Relaxed surfaces of Li2CuIn (F-43m)

Miller indices refer to the conventional cell with roughly a = 6.3 Å. A slab's termination, or an adsorbate's site, needn't be the most stable one. Unless it was free, the lattice is the bulk crystal's, which may come from another functional.

A (111) slab (4 Cu, 4 In and 8 Li atoms), relaxed in r2SCAN with the first 6 atoms held:
16
Lattice="4.4414 0 0 -2.2207 3.8464 0 0 0 27.939" pbc="T T F"
In 2.221 1.282 11.703
Cu 0 0 12.61
Li 0 2.564 13.516
Li 2.221 1.282 14.423
In 0 0 15.329
Cu 0 2.564 16.236
Li 0 0 7.066
In 0 2.564 8.224
Cu 2.221 1.282 8.891
Li 0 0 9.907
Li 0 2.564 10.9
Li 2.221 1.282 17.068
Li 0 0 18.058
In 0 2.564 19.114
Cu 2.221 1.282 19.575
Li 0 0 20.737

A (110) slab (7 Cu, 7 In and 14 Li atoms), relaxed in r2SCAN:
28
Lattice="4.4414 0 0 0 6.2811 0 0 0 27.6643" pbc="T T F"
Li 0 6.18 6.985
Li 2.221 1.674 7.208
In 2.221 4.63 7.198
Cu 0 3.299 7.459
In 0 1.496 9.347
Cu 2.221 6.269 9.346
Li 2.221 3.094 9.468
Li 0 4.765 9.503
Li 2.221 1.548 11.611
Cu 0 3.11 11.599
In 2.221 4.722 11.604
Li 0 0.032 11.658
Cu 2.221 0.013 13.832
In 0 1.584 13.832
Li 2.221 3.137 13.832
Li 0 4.705 13.832
Li 0 0.032 16.006
Li 2.221 1.548 16.053
Cu 0 3.11 16.065
In 2.221 4.722 16.06
Li 2.221 3.094 18.197
Li 0 4.765 18.161
In 0 1.496 18.317
Cu 2.221 6.269 18.318
Cu 0 3.299 20.205
Li 2.221 1.674 20.457
In 2.221 4.63 20.466
Li 0 6.18 20.68

A (331) slab (8 Cu, 8 In and 16 Li atoms), relaxed in r2SCAN with the first 12 atoms held:
32
Lattice="4.4414 0 0 2.2207 9.6799 0 0 0 25.5077" pbc="T T F"
Cu 4.441 4.076 10.772
Li 2.221 2.547 11.133
Li 4.441 1.019 11.493
In 4.441 9.17 11.853
Cu 2.221 7.642 12.213
Li 4.441 6.114 12.574
Li 2.221 4.585 12.934
In 4.441 3.057 13.294
Cu 2.221 1.528 13.654
Li 0 0 14.015
Li 4.441 8.151 14.375
In 2.221 6.623 14.735
Li 4.445 0.084 7.121
In 4.443 8.076 7.654
Cu 2.223 6.825 8.094
Li 2.224 3.386 8.285
Li 4.444 5.199 8.276
In 4.444 2.053 9.079
Cu 2.224 0.558 9.265
Li 2.222 8.736 9.761
Li 4.442 7.083 10.192
In 2.221 5.502 10.338
Cu 4.439 5.146 15.095
Li 2.217 3.618 15.325
Li 4.434 1.98 15.776
In 2.214 0.445 16.323
Cu 2.214 8.705 16.296
Li 4.433 7.265 16.89
Li 2.212 5.623 17.372
Cu 2.211 2.711 17.623
In 4.432 4.057 17.587
Li 4.433 1.004 18.253

A (221) slab (10 Cu, 10 In and 20 Li atoms), relaxed in r2SCAN with the first 16 atoms held:
40
Lattice="4.4414 0 0 0 13.3243 0 0 0 25.332" pbc="T T F"
Li 2.221 2.961 10.834
In 0 9.623 10.834
Li 0 1.48 11.357
Cu 2.221 8.143 11.357
In 2.221 0 11.881
Li 0 6.662 11.881
Li 2.221 5.182 12.404
Cu 0 11.844 12.404
In 0 3.701 12.928
Li 2.221 10.363 12.928
Cu 2.221 2.221 13.451
Li 0 8.883 13.451
Li 0 0.74 13.975
In 2.221 7.402 13.975
Cu 0 5.922 14.498
Li 2.221 12.584 14.498
Li 0 0.025 7.078
In 2.221 11.776 7.766
Li 2.221 3.772 8.096
Cu 0 10.598 8.41
In 0 2.191 8.832
Li 2.221 9.009 8.786
Li 0 7.28 9.079
Cu 2.221 0.767 9.177
In 2.221 5.92 9.869
Li 0 12.657 9.857
Cu 0 4.473 10.209
Li 2.221 11.106 10.419
Li 2.221 4.463 14.897
In 0 11.048 15.204
Cu 2.221 9.659 15.307
Li 0 2.896 15.517
Li 0 8.244 16.021
In 2.221 1.438 16.247
Cu 0 0.065 16.339
Li 2.221 6.662 16.721
In 0 5.143 17.108
Li 2.221 11.826 17.087
Cu 2.221 3.824 17.304
Li 0 2.248 18.101
